Relaxed structures: P63/mcm Nb5N6(0001) on Pm-3m ScAl3(111)

4 cells of Nb5N6(0001) on 3 of ScAl3(111), with [2-1-10] along [1-21]; the film is strained by −3.9% and −3.9% in the plane and +2.9% along its normal. The learned potential PET-MAD placed the film on the substrate, for up to three pairs of terminations. DFT then relaxed up to 6 Å on each side of the interface, with the rest of the substrate held and the rest of the film rigid, and the same atoms of each slab alone.

The interface (45 Al, 72 N, 60 Nb and 15 Sc atoms), relaxed in r2SCAN+rVV10:
192
Lattice="0 9.9926 0 -8.6538 -4.9963 0 0 0 40.96" pbc="T T F"
Al -7.195 -4.149 6.8
Al -5.771 -1.688 6.801
Al -7.231 0.847 6.802
Al -4.311 0.848 6.8
Al -1.462 0.847 6.802
Al -2.887 3.308 6.801
Al -4.347 5.843 6.802
Al -1.426 5.844 6.8
Al -0.002 8.304 6.801
Sc -2.889 -1.661 6.887
Sc -5.774 3.335 6.887
Sc -0.005 3.335 6.887
Al -7.203 -2.502 9.203
Al -4.34 -2.502 9.202
Al -2.888 0.013 9.201
Al -7.224 2.494 9.202
Al -4.318 2.494 9.203
Al -1.455 2.494 9.202
Al -5.772 5.01 9.201
Al -0.003 5.01 9.201
Al -1.434 7.49 9.203
Sc -5.772 0.001 9.264
Sc -0.003 0.001 9.264
Sc -2.888 4.997 9.264
Sc -5.769 -3.331 11.582
Al -7.212 -0.833 11.582
Al -4.327 -0.833 11.582
Al -1.442 -0.833 11.582
Al -5.769 1.665 11.582
Sc -2.885 1.665 11.582
Al 0 1.665 11.582
Al -7.212 4.164 11.582
Al -4.327 4.164 11.582
Al -1.442 4.164 11.582
Al -2.885 6.662 11.582
Sc 0 6.662 11.582
Sc -8.652 -1.662 13.896
Sc -5.765 3.329 13.914
Sc -2.887 8.324 13.896
Al -7.197 -4.15 13.958
Al -5.776 -1.668 13.957
Al -7.227 0.849 13.962
Al -4.313 0.847 13.958
Al -1.445 0.835 13.96
Al -2.89 3.311 13.958
Al -4.348 5.834 13.961
Al -1.443 5.837 13.956
Al -0.005 8.308 13.958
Al -7.234 -2.464 16.344
Al -4.304 -2.458 16.344
Sc -5.77 0.042 16.278
Al -2.872 -0.036 16.343
Al -1.405 2.505 16.342
Sc -8.619 4.976 16.266
Sc -2.922 4.976 16.276
Al -0.024 4.956 16.343
Al -1.483 7.498 16.345
Al -7.31 2.448 16.375
Al -4.225 2.439 16.38
Al -5.774 5.107 16.375
Nb -5.773 -1.748 18.821
Nb -1.508 0.87 18.825
Nb -5.773 3.332 18.764
Nb -1.374 5.874 18.822
N -5.781 -0.074 19.784
N -0.059 0.044 19.794
N -7.175 2.511 19.833
N -4.36 2.525 19.836
N -5.779 4.957 19.834
N -2.817 5.026 19.785
N -7.19 -2.51 19.873
N -4.343 -2.492 19.874
N -2.872 0.007 19.87
N -1.464 2.483 19.869
N -0.004 5.023 19.873
N -1.444 7.481 19.875
Nb -8.634 -3.299 21.193
Nb -7.251 -0.829 21.191
Nb -4.305 -0.806 21.191
Nb -5.759 1.624 21.168
Nb -8.621 1.702 21.207
Nb -2.934 1.677 21.206
Nb -1.427 4.13 21.189
Nb -7.254 4.175 21.172
Nb -4.297 4.195 21.17
Nb -5.756 6.614 21.207
Nb -2.92 6.669 21.193
Nb -1.433 9.128 21.194
N -5.771 -0.008 22.544
N -0.005 0.005 22.546
N -7.195 2.506 22.55
N -4.344 2.51 22.544
N -5.771 4.976 22.547
N -7.207 -2.497 22.57
N -4.331 -2.496 22.563
N -2.885 0.002 22.57
N -1.445 2.493 22.564
N -2.879 4.998 22.55
N -0.005 5.001 22.562
N -1.442 7.49 22.566
Nb -5.77 -1.662 23.808
Nb -7.207 0.827 23.828
Nb -1.438 0.834 23.808
Nb -5.768 3.33 23.802
Nb -2.887 3.331 23.829
Nb -7.217 5.822 23.83
Nb -1.441 5.826 23.808
Nb -2.886 8.325 23.834
N -5.783 -3.319 25.13
N -4.33 -0.85 25.129
N -7.195 -0.825 25.13
N -1.456 -0.821 25.13
N -0.003 1.648 25.129
N -5.783 1.677 25.13
N -2.868 1.673 25.13
N -4.33 4.146 25.129
N -7.195 4.171 25.13
N -1.456 4.175 25.13
N -0.003 6.644 25.129
N -2.868 6.669 25.13
Nb -7.244 -2.482 26.483
Nb -8.652 -0.037 26.484
Nb -5.738 0.02 26.483
Nb -2.917 0.016 26.483
Nb -7.244 2.515 26.483
Nb -4.325 2.461 26.484
Nb -1.411 2.518 26.483
Nb -8.652 4.959 26.484
Nb -5.738 5.016 26.483
Nb -2.917 5.013 26.483
Nb -4.325 7.457 26.484
Nb -1.411 7.514 26.483
N -5.784 -3.318 27.836
N -4.33 -0.85 27.838
N -7.196 -0.827 27.836
N -1.457 -0.82 27.836
N -0.003 1.648 27.838
N -5.784 1.678 27.836
N -2.869 1.671 27.836
N -4.33 4.146 27.838
N -7.196 4.17 27.836
N -1.457 4.176 27.836
N -0.003 6.644 27.838
N -2.869 6.668 27.836
Nb -5.768 -1.668 29.159
Nb -7.211 0.828 29.156
Nb -1.441 0.83 29.159
Nb -5.768 3.328 29.159
Nb -2.884 3.326 29.156
Nb -7.211 5.824 29.156
Nb -1.441 5.826 29.159
Nb -2.884 8.323 29.156
N -7.2 -2.5 30.476
N -4.33 -2.489 30.478
N -5.774 -0.011 30.477
N -2.873 -0.002 30.476
N -0.003 0.009 30.478
N -7.2 2.496 30.476
N -4.33 2.507 30.478
N -1.447 2.487 30.477
N -5.774 4.985 30.477
N -2.873 4.994 30.476
N -0.003 5.006 30.478
N -1.447 7.484 30.477
Nb -8.632 -3.305 31.817
Nb -7.243 -0.832 31.817
Nb -4.306 -0.807 31.817
Nb -5.753 1.631 31.817
Nb -8.632 1.691 31.817
Nb -2.916 1.666 31.817
Nb -1.426 4.129 31.817
Nb -7.243 4.164 31.817
Nb -4.306 4.189 31.817
Nb -5.753 6.627 31.817
Nb -2.916 6.662 31.817
Nb -1.426 9.125 31.817
N -7.172 -2.49 33.204
N -4.352 -2.474 33.204
N -5.776 -0.041 33.21
N -2.845 0.008 33.204
N -0.025 0.024 33.204
N -7.172 2.507 33.204
N -4.352 2.522 33.204
N -1.45 2.458 33.21
N -5.776 4.956 33.21
N -2.845 5.005 33.204
N -0.025 5.02 33.204
N -1.45 7.454 33.21
Nb -5.767 -1.671 34.15
Nb -1.44 0.827 34.15
Nb -5.767 3.325 34.15
Nb -1.44 5.823 34.15

The strained slab of P63/mcm Nb5N6(0001) alone (72 N and 60 Nb atoms), relaxed in r2SCAN+rVV10:
132
Lattice="0 9.9926 0 -8.6538 -4.9963 0 0 0 28.8" pbc="T T F"
Nb -5.782 -1.658 6.755
Nb -1.455 0.84 6.755
Nb -5.782 3.338 6.755
Nb -1.455 5.836 6.755
N -7.193 -2.484 7.708
N -4.36 -2.468 7.71
N -5.789 -0.023 7.708
N -2.866 0.014 7.708
N -0.033 0.03 7.71
N -7.193 2.512 7.708
N -4.36 2.528 7.71
N -1.462 2.476 7.708
N -5.789 4.974 7.708
N -2.866 5.01 7.708
N -0.033 5.026 7.71
N -1.462 7.472 7.708
Nb -8.636 -3.291 9.091
Nb -7.266 -0.815 9.091
Nb -4.309 -0.793 9.091
Nb -5.768 1.631 9.091
Nb -8.636 1.705 9.091
Nb -2.939 1.683 9.091
Nb -1.441 4.129 9.091
Nb -7.266 4.181 9.091
Nb -4.309 4.204 9.091
Nb -5.768 6.627 9.091
Nb -2.939 6.679 9.091
Nb -1.441 9.125 9.091
N -7.206 -2.49 10.447
N -4.348 -2.478 10.445
N -5.787 -0.01 10.445
N -2.88 0.008 10.447
N -0.021 0.021 10.445
N -7.206 2.506 10.447
N -4.348 2.519 10.445
N -1.46 2.488 10.445
N -5.787 4.987 10.445
N -2.88 5.004 10.447
N -0.021 5.017 10.445
N -1.46 7.485 10.445
Nb -5.78 -1.663 11.733
Nb -1.454 0.835 11.733
Nb -5.78 3.334 11.733
Nb -1.454 5.832 11.733
Nb -7.219 -4.162 11.754
Nb -2.892 -1.663 11.754
Nb -7.219 0.835 11.754
Nb -2.892 3.333 11.754
N -5.792 -3.315 13.047
N -7.205 -0.821 13.047
N -4.339 -0.846 13.046
N -1.465 -0.817 13.047
N -5.792 1.682 13.047
N -2.878 1.677 13.047
N -0.013 1.652 13.046
N -7.205 4.175 13.047
N -4.339 4.15 13.046
N -1.465 4.18 13.047
N -0.013 6.649 13.046
N -2.878 6.674 13.047
Nb -7.254 -2.477 14.4
Nb -5.747 0.024 14.4
Nb -2.927 0.021 14.4
Nb -7.254 2.519 14.4
Nb -4.334 2.466 14.401
Nb -1.42 2.522 14.4
Nb -5.747 5.021 14.4
Nb -2.927 5.017 14.4
Nb -0.008 4.964 14.401
Nb -4.334 7.462 14.401
Nb -1.42 7.519 14.4
Nb -0.008 9.96 14.401
N -5.793 -3.314 15.753
N -7.205 -0.822 15.753
N -4.339 -0.846 15.754
N -1.466 -0.816 15.753
N -5.793 1.683 15.753
N -2.878 1.676 15.753
N -0.012 1.652 15.754
N -7.205 4.174 15.753
N -4.339 4.151 15.754
N -1.466 4.181 15.753
N -0.012 6.649 15.754
N -2.878 6.672 15.753
Nb -7.221 -4.163 17.073
Nb -5.778 -1.663 17.076
Nb -2.894 -1.665 17.073
Nb -7.221 0.833 17.073
Nb -1.451 0.835 17.076
Nb -5.778 3.333 17.076
Nb -2.894 3.331 17.073
Nb -1.451 5.831 17.076
N -7.209 -2.496 18.393
N -4.34 -2.484 18.395
N -5.784 -0.006 18.394
N -2.882 0.003 18.393
N -0.013 0.014 18.395
N -7.209 2.501 18.393
N -4.34 2.512 18.395
N -1.457 2.492 18.394
N -5.784 4.99 18.394
N -2.882 4.999 18.393
N -0.013 5.01 18.395
N -1.457 7.488 18.394
Nb -8.642 -3.3 19.734
Nb -7.252 -0.828 19.734
Nb -4.315 -0.802 19.734
Nb -5.762 1.636 19.734
Nb -8.642 1.696 19.734
Nb -2.925 1.67 19.734
Nb -1.435 4.134 19.734
Nb -7.252 4.168 19.734
Nb -4.315 4.194 19.734
Nb -5.762 6.632 19.734
Nb -2.925 6.667 19.734
Nb -1.435 9.13 19.734
N -7.182 -2.485 21.121
N -4.362 -2.47 21.121
N -5.786 -0.036 21.127
N -2.855 0.013 21.121
N -0.035 0.028 21.121
N -7.182 2.511 21.121
N -4.362 2.526 21.121
N -1.459 2.462 21.127
N -5.786 4.96 21.127
N -2.855 5.009 21.121
N -0.035 5.024 21.121
N -1.459 7.458 21.127
Nb -5.776 -1.667 22.067
Nb -1.449 0.831 22.067
Nb -5.776 3.33 22.067
Nb -1.449 5.828 22.067
